Relaxed structures: Pm-3m HoRh(100) on Cmc21 SrBi2Ta2O9(100)

5 cells of HoRh(100) on 2 of SrBi2Ta2O9(100), with [02-1] along [01-1]; the film is strained by +3.7% and +3.4% in the plane and −3.0% along its normal. The learned potential PET-MAD placed the film on the substrate, for up to three pairs of terminations. DFT then relaxed up to 6 Å on each side of the interface, with the rest of the substrate held and the rest of the film rigid, and the same atoms of each slab alone.

The strained slab of Pm-3m HoRh(100) alone (20 Ho and 20 Rh atoms), relaxed in r2SCAN+rVV10:
40
Lattice="5.518 5.5331 0 -5.518 5.5331 0 0 0 25.6" pbc="T T F"
Ho -1.692 1.78 7.371
Ho 2.723 3.993 7.371
Ho -0.588 5.1 7.371
Ho -3.899 6.207 7.371
Ho 0.516 8.42 7.371
Rh 0.514 2.888 8.793
Rh -2.797 3.994 8.793
Rh 4.928 5.102 8.793
Rh 1.617 6.208 8.793
Rh -1.694 7.314 8.793
Ho -1.694 1.783 10.568
Ho 2.721 3.997 10.568
Ho -0.59 5.103 10.568
Ho -3.901 6.21 10.568
Ho 0.513 8.423 10.568
Rh 0.512 2.89 12.173
Rh -2.799 3.997 12.173
Rh 4.927 5.103 12.173
Rh 1.616 6.21 12.173
Rh -1.695 7.316 12.173
Ho -1.695 1.783 13.81
Ho 2.719 3.997 13.81
Ho -0.591 5.103 13.81
Ho -3.902 6.21 13.81
Ho 0.512 8.423 13.81
Rh 0.51 2.889 15.405
Rh -2.8 3.995 15.405
Rh 4.925 5.102 15.405
Rh 1.614 6.208 15.405
Rh -1.697 7.315 15.405
Ho -1.698 1.776 17.16
Ho 2.716 3.99 17.16
Ho -0.595 5.096 17.16
Ho -3.906 6.203 17.16
Ho 0.509 8.416 17.16
Rh 0.508 2.881 18.34
Rh -2.803 3.988 18.34
Rh 4.922 5.095 18.34
Rh 1.611 6.201 18.34
Rh -1.7 7.308 18.34

The interface (16 Bi, 20 Ho, 72 O, 20 Rh, 8 Sr and 16 Ta atoms), relaxed in r2SCAN+rVV10:
152
Lattice="5.518 5.5331 0 -5.518 5.5331 0 0 0 51.2" pbc="T T F"
O -1.363 5.213 6.885
O 4.155 5.213 6.885
O -4.125 5.875 6.885
O 1.393 5.875 6.885
Bi -0.221 0.95 7.995
Bi -2.981 4.596 7.983
Bi 2.537 4.596 7.983
Bi -0.221 6.483 7.995
O 0.115 4.758 9.296
O -2.646 6.312 9.296
O 2.872 6.312 9.296
O 0.115 10.291 9.296
O -1.224 2.709 11.035
O 1.533 2.82 11.041
O -1.224 8.242 11.035
O 1.533 8.353 11.041
Ta 0.074 4.178 11.096
Ta -2.684 6.886 11.097
Ta 2.834 6.886 11.097
Ta 0.074 9.712 11.096
O -1.313 5.49 11.556
O 4.205 5.49 11.556
O -4.073 5.575 11.555
O 1.445 5.575 11.555
Sr 0.033 1.392 13.173
O 0.132 3.922 13.173
Sr -2.725 4.141 13.173
Sr 2.792 4.141 13.173
Sr 0.034 6.925 13.173
O -2.627 7.144 13.173
O 2.891 7.144 13.173
O 0.132 9.455 13.173
O -1.349 5.449 14.886
O 4.169 5.449 14.886
O -4.108 5.617 14.886
O 1.41 5.617 14.886
O -1.154 2.648 15.274
O 1.605 2.885 15.274
Ta 0.073 4.16 15.275
Ta -2.685 6.906 15.275
Ta 2.832 6.906 15.275
O -1.154 8.182 15.274
O 1.605 8.418 15.274
Ta 0.073 9.693 15.275
O 0.152 4.501 17.123
O -2.607 6.566 17.123
O 2.911 6.565 17.123
O 0.152 10.034 17.123
Bi -0.213 1.216 18.117
Bi -2.972 4.317 18.117
Bi 2.546 4.317 18.117
Bi -0.213 6.749 18.117
O -1.463 2.712 19.329
O 1.296 2.821 19.329
O -1.463 8.245 19.329
O 1.296 8.354 19.329
O -1.463 5.478 19.394
O 4.055 5.479 19.394
O -4.222 5.588 19.394
O 1.296 5.588 19.394
Bi -0.213 3.983 20.606
Bi -2.972 7.083 20.606
Bi 2.546 7.083 20.606
Bi -0.213 9.516 20.606
O 0.152 1.734 21.6
O -2.607 3.799 21.6
O 2.911 3.799 21.6
O 0.152 7.267 21.6
Ta 0.074 1.393 23.449
Ta -2.685 4.14 23.449
Ta 2.833 4.14 23.449
O -1.154 5.415 23.449
O 4.364 5.415 23.449
O -3.913 5.651 23.449
O 1.605 5.651 23.449
Ta 0.073 6.926 23.449
O -1.349 2.682 23.837
O 1.41 2.851 23.837
O -1.349 8.215 23.837
O 1.41 8.384 23.837
O 0.132 1.156 25.55
Sr 0.033 4.158 25.55
O -2.627 4.377 25.55
O 2.891 4.378 25.55
O 0.132 6.689 25.55
Sr -2.725 6.908 25.55
Sr 2.792 6.908 25.55
Sr 0.034 9.691 25.55
O -1.304 2.767 27.241
O 1.425 8.314 27.238
O -1.306 8.268 27.321
O 1.482 2.795 27.407
O 4.256 5.534 27.428
Ta 0.092 1.401 27.613
Ta -2.675 4.125 27.649
O -4.026 5.547 27.589
O 1.492 5.535 27.578
Ta 0.092 6.899 27.591
Ta 2.893 4.175 27.709
O -1.267 5.499 27.652
O -0.168 1.478 29.47
O -2.902 3.767 29.487
O 0.19 7.101 29.523
O 3.21 4.318 29.572
Bi 0.698 9.135 30.521
Bi 3.663 6.226 30.689
Bi -3.457 6.704 30.939
Bi -0.197 5.409 30.977
O 1.823 8.333 32.151
Rh -2.676 4.607 32.58
Rh -0.002 11.061 32.584
Rh 0.995 2.57 32.833
Rh 1.763 6.37 32.756
Rh -1.443 7.036 32.765
O -0.804 9.066 32.826
O -0.941 3.496 32.95
O 1.489 4.487 33.257
Ho -1.391 1.842 34.22
Ho 0.83 8.561 34.154
Ho 3.24 4.062 34.273
Ho -0.286 5.067 34.36
Ho -3.524 6.297 34.454
Rh 0.814 2.91 36.143
Rh -2.512 4.036 36.113
Rh 1.964 6.358 36.076
Rh -1.344 7.389 36.114
Rh -0.235 10.747 36.091
Ho -1.368 1.858 37.63
Ho 3.046 4.072 37.63
Ho -0.265 5.178 37.63
Ho -3.576 6.285 37.63
Ho 0.839 8.498 37.63
Rh 0.839 2.965 39.266
Rh -2.472 4.072 39.266
Rh 1.942 6.285 39.266
Rh -1.368 7.392 39.266
Rh -0.265 10.711 39.266
Ho -1.364 1.86 40.925
Ho 3.051 4.074 40.925
Ho -0.26 5.18 40.925
Ho -3.571 6.287 40.925
Ho 0.844 8.5 40.925
Rh 0.837 2.961 42.676
Rh -2.473 4.067 42.676
Rh 1.941 6.281 42.676
Rh -1.37 7.387 42.676
Rh -0.266 10.707 42.676
Ho -1.366 1.853 44.188
Ho 3.048 4.066 44.188
Ho -0.262 5.173 44.188
Ho -3.573 6.279 44.188
Ho 0.841 8.492 44.188

The strained slab of Pm-3m HoRh(100) alone (20 Ho and 20 Rh atoms), relaxed in r2SCAN+rVV10:
40
Lattice="5.518 5.5331 0 -5.518 5.5331 0 0 0 25.6" pbc="T T F"
Rh 0.874 2.962 7.421
Rh -2.437 4.069 7.421
Rh 1.978 6.282 7.421
Rh -1.333 7.389 7.421
Rh -0.23 10.708 7.421
Ho -1.333 1.856 8.497
Ho 3.081 4.069 8.497
Ho -0.229 5.176 8.497
Ho -3.54 6.282 8.497
Ho 0.874 8.495 8.497
Rh 0.875 2.963 10.284
Rh -2.436 4.069 10.284
Rh 1.978 6.283 10.284
Rh -1.332 7.389 10.284
Rh -0.229 10.709 10.284
Ho -1.332 1.857 11.785
Ho 3.083 4.07 11.785
Ho -0.228 5.176 11.785
Ho -3.539 6.283 11.785
Ho 0.875 8.496 11.785
Rh 0.875 2.963 13.422
Rh -2.435 4.07 13.422
Rh 1.979 6.283 13.422
Rh -1.332 7.39 13.422
Rh -0.228 10.71 13.422
Ho -1.327 1.859 15.081
Ho 3.087 4.072 15.081
Ho -0.223 5.178 15.081
Ho -3.534 6.285 15.081
Ho 0.88 8.498 15.081
Rh 0.874 2.959 16.832
Rh -2.437 4.066 16.832
Rh 1.978 6.279 16.832
Rh -1.333 7.385 16.832
Rh -0.23 10.705 16.832
Ho -1.329 1.851 18.343
Ho 3.085 4.064 18.343
Ho -0.226 5.171 18.343
Ho -3.536 6.277 18.343
Ho 0.878 8.491 18.343
